Relaxed structures: Fm-3m ZrN(100) on I4/mmm CaO2(001)

1 cell of ZrN(100) on 1 of CaO2(001), with [01-1] along [100]; the film is strained by +1.1% and +1.1% in the plane and −0.1% along its normal. The learned potential PET-MAD placed the film on the substrate, for up to three pairs of terminations. DFT then relaxed up to 6 Å on each side of the interface, with the rest of the substrate held and the rest of the film rigid, and the same atoms of each slab alone.

The strained slab of Fm-3m ZrN(100) alone (6 N and 6 Zr atoms), relaxed in r2SCAN+rVV10:
12
Lattice="3.2731 0 0 0 3.2731 0 0 0 25.6" pbc="T T F"
N 1.645 1.766 7.078
Zr 0.008 0.13 7.233
N 0.008 0.13 9.354
Zr 1.645 1.767 9.431
Zr 0.009 0.13 11.657
N 1.645 1.767 11.657
N 0.009 0.13 13.944
Zr 1.645 1.767 13.944
Zr 0.009 0.13 16.213
N 1.647 1.766 16.247
Zr 1.647 1.768 18.39
N 0.013 0.131 18.582
